Relaxed structures from a DFT study of CH3NHCH adsorbed on Mo(110)

They can include metastable forms and reference structures, such as a clean host or a free molecule. Learned potentials proposed many of the starting structures, and made any amorphous part.

A slab (C2H5Mo64N), relaxed in rev-vdW-DF2 with the first 32 atoms held:
72
Lattice="10.9074 0 0 -3.6358 10.2836 0 0 0 25" pbc="T T F"
Mo 0 0 6
Mo 2.727 0 6
Mo 5.454 0 6
Mo 8.181 0 6
Mo -0.909 2.571 6
Mo 1.818 2.571 6
Mo 4.545 2.571 6
Mo 7.272 2.571 6
Mo -1.818 5.142 6
Mo 0.909 5.142 6
Mo 3.636 5.142 6
Mo 6.363 5.142 6
Mo -2.727 7.713 6
Mo 0 7.713 6
Mo 2.727 7.713 6
Mo 5.454 7.713 6
Mo 0.909 1.285 8.226
Mo 3.636 1.285 8.226
Mo 6.363 1.285 8.226
Mo 9.089 1.285 8.226
Mo 0 3.856 8.226
Mo 2.727 3.856 8.226
Mo 5.454 3.856 8.226
Mo 8.181 3.856 8.226
Mo -0.909 6.427 8.226
Mo 1.818 6.427 8.226
Mo 4.545 6.427 8.226
Mo 7.272 6.427 8.226
Mo -1.818 8.998 8.226
Mo 0.909 8.998 8.226
Mo 3.636 8.998 8.226
Mo 6.363 8.998 8.226
Mo 1.846 2.587 10.426
Mo 4.543 10.27 10.446
Mo 2.721 0.013 10.476
Mo 5.453 0.002 10.458
Mo 10.9 0.011 10.477
Mo -0.889 2.563 10.481
Mo 4.549 2.574 10.456
Mo 7.279 2.567 10.463
Mo 0.908 5.141 10.464
Mo 3.643 5.149 10.468
Mo 6.366 5.14 10.459
Mo 9.089 5.141 10.463
Mo -0.003 7.717 10.46
Mo 2.725 7.713 10.465
Mo 5.457 7.698 10.453
Mo 8.18 7.71 10.462
Mo 3.628 1.282 12.605
Mo 6.35 1.282 12.595
Mo 2.72 3.831 12.596
Mo 0.012 3.855 12.589
Mo 5.455 3.858 12.598
Mo 8.168 3.894 12.595
Mo -0.906 6.428 12.61
Mo 1.819 6.42 12.601
Mo 4.558 6.43 12.599
Mo 7.275 6.44 12.608
Mo -1.748 8.951 12.601
Mo 0.919 8.993 12.614
Mo 3.611 8.994 12.583
Mo 6.374 8.989 12.617
Mo 0.922 1.283 12.689
Mo 9.03 1.305 12.673
C 10.469 0.426 14.125
H 6.959 9.684 14.602
N 9.505 1.214 14.866
H 9.89 2.107 15.182
H 4.598 9.94 15.471
C 8.678 0.568 15.896
H 7.87 1.252 16.189
H 9.287 0.307 16.778

A slab (C2H5Mo64N), relaxed in rev-vdW-DF2 with the first 32 atoms held:
72
Lattice="10.9074 0 0 -3.6358 10.2836 0 0 0 25" pbc="T T F"
Mo 0 0 6
Mo 2.727 0 6
Mo 5.454 0 6
Mo 8.181 0 6
Mo -0.909 2.571 6
Mo 1.818 2.571 6
Mo 4.545 2.571 6
Mo 7.272 2.571 6
Mo -1.818 5.142 6
Mo 0.909 5.142 6
Mo 3.636 5.142 6
Mo 6.363 5.142 6
Mo -2.727 7.713 6
Mo 0 7.713 6
Mo 2.727 7.713 6
Mo 5.454 7.713 6
Mo 0.909 1.285 8.226
Mo 3.636 1.285 8.226
Mo 6.363 1.285 8.226
Mo 9.089 1.285 8.226
Mo 0 3.856 8.226
Mo 2.727 3.856 8.226
Mo 5.454 3.856 8.226
Mo 8.181 3.856 8.226
Mo -0.909 6.427 8.226
Mo 1.818 6.427 8.226
Mo 4.545 6.427 8.226
Mo 7.272 6.427 8.226
Mo -1.818 8.998 8.226
Mo 0.909 8.998 8.226
Mo 3.636 8.998 8.226
Mo 6.363 8.998 8.226
Mo 7.258 2.569 10.448
Mo 0.002 0.001 10.455
Mo 2.729 0.003 10.457
Mo 5.455 0 10.47
Mo 8.181 0.003 10.467
Mo 1.823 2.57 10.451
Mo 4.544 2.571 10.459
Mo 9.988 2.57 10.47
Mo -1.815 5.136 10.475
Mo 3.635 5.141 10.458
Mo 6.362 5.136 10.467
Mo 0.894 5.152 10.479
Mo -2.717 7.713 10.465
Mo -0.003 7.727 10.453
Mo 2.726 7.713 10.465
Mo 5.453 7.713 10.452
Mo 0.913 1.274 12.607
Mo 3.635 1.292 12.597
Mo 6.363 1.298 12.604
Mo 9.085 1.266 12.575
Mo 2.732 3.856 12.613
Mo 5.471 3.868 12.604
Mo 1.839 6.437 12.574
Mo 4.537 6.429 12.617
Mo 7.193 6.49 12.584
Mo -1.815 8.994 12.601
Mo 0.903 9.004 12.605
Mo 3.631 9.002 12.595
Mo 6.364 9.001 12.616
Mo 0.083 3.79 12.653
Mo 8.169 3.906 12.661
Mo -0.956 6.456 12.707
C -1.232 4.674 14.092
H 8.785 4.136 14.599
N -0.886 5.834 14.868
H 0.076 5.798 15.216
H 8.086 6.448 15.425
C -1.825 6.345 15.882
H -1.489 7.335 16.215
H -1.884 5.655 16.739

A slab (C2H5Mo64N), relaxed in rev-vdW-DF2 with the first 32 atoms held:
72
Lattice="10.9074 0 0 -3.6358 10.2836 0 0 0 25" pbc="T T F"
Mo 0 0 6
Mo 2.727 0 6
Mo 5.454 0 6
Mo 8.181 0 6
Mo -0.909 2.571 6
Mo 1.818 2.571 6
Mo 4.545 2.571 6
Mo 7.272 2.571 6
Mo -1.818 5.142 6
Mo 0.909 5.142 6
Mo 3.636 5.142 6
Mo 6.363 5.142 6
Mo -2.727 7.713 6
Mo 0 7.713 6
Mo 2.727 7.713 6
Mo 5.454 7.713 6
Mo 0.909 1.285 8.226
Mo 3.636 1.285 8.226
Mo 6.363 1.285 8.226
Mo 9.089 1.285 8.226
Mo 0 3.856 8.226
Mo 2.727 3.856 8.226
Mo 5.454 3.856 8.226
Mo 8.181 3.856 8.226
Mo -0.909 6.427 8.226
Mo 1.818 6.427 8.226
Mo 4.545 6.427 8.226
Mo 7.272 6.427 8.226
Mo -1.818 8.998 8.226
Mo 0.909 8.998 8.226
Mo 3.636 8.998 8.226
Mo 6.363 8.998 8.226
Mo 0.027 0.014 10.427
Mo 3.636 5.124 10.448
Mo 2.731 0.002 10.457
Mo 1.823 2.577 10.468
Mo 4.547 2.568 10.459
Mo 7.27 2.571 10.461
Mo 9.997 2.569 10.466
Mo 0.906 5.141 10.464
Mo 6.361 5.139 10.463
Mo 9.086 5.146 10.46
Mo 0.001 7.715 10.46
Mo 2.727 7.699 10.45
Mo 5.446 7.724 10.478
Mo 8.174 7.724 10.476
Mo 1.825 10.28 10.463
Mo 4.564 10.278 10.477
Mo 0.904 1.261 12.597
Mo 3.636 1.286 12.598
Mo 6.347 1.322 12.593
Mo 9.1 1.283 12.587
Mo 0.003 3.851 12.601
Mo 2.738 3.861 12.598
Mo 5.457 3.867 12.607
Mo 8.182 3.859 12.608
Mo -0.896 6.422 12.614
Mo 1.798 6.424 12.587
Mo 4.553 6.418 12.62
Mo 7.345 6.38 12.603
Mo -1.829 8.995 12.606
Mo 0.897 8.993 12.597
Mo 3.582 9.03 12.678
Mo 6.376 8.991 12.686
C 5.005 8.113 14.114
H 5.159 7.07 14.561
N 4.017 8.866 14.865
H 8.857 0.255 15.275
H 3.322 8.261 15.316
C 4.45 9.937 15.779
H 7.226 0.293 16.019
H 4.878 9.509 16.701

A slab (C2H5Mo64N), relaxed in rev-vdW-DF2 with the first 32 atoms held:
72
Lattice="10.9074 0 0 -3.6358 10.2836 0 0 0 25" pbc="T T F"
Mo 0 0 6
Mo 2.727 0 6
Mo 5.454 0 6
Mo 8.181 0 6
Mo -0.909 2.571 6
Mo 1.818 2.571 6
Mo 4.545 2.571 6
Mo 7.272 2.571 6
Mo -1.818 5.142 6
Mo 0.909 5.142 6
Mo 3.636 5.142 6
Mo 6.363 5.142 6
Mo -2.727 7.713 6
Mo 0 7.713 6
Mo 2.727 7.713 6
Mo 5.454 7.713 6
Mo 0.909 1.285 8.226
Mo 3.636 1.285 8.226
Mo 6.363 1.285 8.226
Mo 9.089 1.285 8.226
Mo 0 3.856 8.226
Mo 2.727 3.856 8.226
Mo 5.454 3.856 8.226
Mo 8.181 3.856 8.226
Mo -0.909 6.427 8.226
Mo 1.818 6.427 8.226
Mo 4.545 6.427 8.226
Mo 7.272 6.427 8.226
Mo -1.818 8.998 8.226
Mo 0.909 8.998 8.226
Mo 3.636 8.998 8.226
Mo 6.363 8.998 8.226
Mo -0.899 2.577 10.449
Mo 2.725 7.684 10.432
Mo 2.727 0.001 10.455
Mo 10.901 0.012 10.47
Mo 1.82 2.57 10.461
Mo 4.541 2.573 10.45
Mo 7.283 2.56 10.473
Mo 0.905 5.134 10.47
Mo 3.635 5.138 10.456
Mo 6.361 5.142 10.458
Mo 9.089 5.14 10.465
Mo -2.726 7.712 10.452
Mo 0.004 7.716 10.469
Mo 5.442 7.713 10.47
Mo 1.827 10.264 10.48
Mo 4.541 10.282 10.469
Mo 0.927 1.282 12.594
Mo 3.629 1.29 12.611
Mo 6.284 1.362 12.619
Mo -0.001 3.846 12.602
Mo 2.728 3.86 12.594
Mo 5.444 3.873 12.608
Mo 8.188 3.863 12.59
Mo -0.907 6.427 12.596
Mo 1.843 6.444 12.596
Mo 4.548 6.441 12.611
Mo 7.283 6.419 12.615
Mo 6.436 8.939 12.575
Mo -1.823 8.998 12.615
Mo 0.906 9 12.591
Mo 9.078 1.265 12.706
Mo 3.68 9.01 12.701
C 7.563 0.274 14.132
H 6.64 0.77 14.604
N 8.738 0.733 14.847
H 5.694 10.241 15.159
H 7.999 2.587 15.51
C 8.586 1.748 15.906
H 9.581 2.114 16.191
H 8.074 1.32 16.784

A slab (C2H5Mo64N), relaxed in rev-vdW-DF2 with the first 32 atoms held:
72
Lattice="10.9074 0 0 -3.6358 10.2836 0 0 0 25" pbc="T T F"
Mo 0 0 6
Mo 2.727 0 6
Mo 5.454 0 6
Mo 8.181 0 6
Mo -0.909 2.571 6
Mo 1.818 2.571 6
Mo 4.545 2.571 6
Mo 7.272 2.571 6
Mo -1.818 5.142 6
Mo 0.909 5.142 6
Mo 3.636 5.142 6
Mo 6.363 5.142 6
Mo -2.727 7.713 6
Mo 0 7.713 6
Mo 2.727 7.713 6
Mo 5.454 7.713 6
Mo 0.909 1.285 8.226
Mo 3.636 1.285 8.226
Mo 6.363 1.285 8.226
Mo 9.089 1.285 8.226
Mo 0 3.856 8.226
Mo 2.727 3.856 8.226
Mo 5.454 3.856 8.226
Mo 8.181 3.856 8.226
Mo -0.909 6.427 8.226
Mo 1.818 6.427 8.226
Mo 4.545 6.427 8.226
Mo 7.272 6.427 8.226
Mo -1.818 8.998 8.226
Mo 0.909 8.998 8.226
Mo 3.636 8.998 8.226
Mo 6.363 8.998 8.226
Mo 8.192 0.007 10.449
Mo 0.905 5.112 10.43
Mo 2.724 0.003 10.451
Mo 1.818 2.57 10.458
Mo 4.544 2.571 10.458
Mo 7.272 2.569 10.463
Mo 9.994 2.564 10.47
Mo -1.813 5.145 10.467
Mo 3.625 5.145 10.475
Mo 6.363 5.142 10.453
Mo -2.726 7.714 10.455
Mo 0.009 7.693 10.478
Mo 2.722 7.711 10.469
Mo 5.445 7.724 10.472
Mo -3.635 10.282 10.463
Mo 1.831 10.273 10.473
Mo 0.911 1.29 12.595
Mo 3.628 1.303 12.61
Mo 6.37 1.296 12.588
Mo 9.087 1.276 12.605
Mo 0.023 3.871 12.597
Mo 2.73 3.868 12.611
Mo 5.465 3.85 12.611
Mo 8.185 3.854 12.596
Mo -0.913 6.428 12.591
Mo 4.615 6.374 12.591
Mo 7.274 6.427 12.608
Mo -1.825 9.002 12.612
Mo 6.383 8.999 12.593
Mo 0.827 9.075 12.622
Mo 1.852 6.432 12.693
Mo 3.631 8.969 12.704
C 2.106 7.994 14.112
H 1.166 8.486 14.571
N 3.273 8.466 14.838
H 4.202 6.587 15.086
H 3.083 9.327 15.364
C 4.027 7.512 15.665
H 4.996 7.951 15.938
H 3.453 7.239 16.566
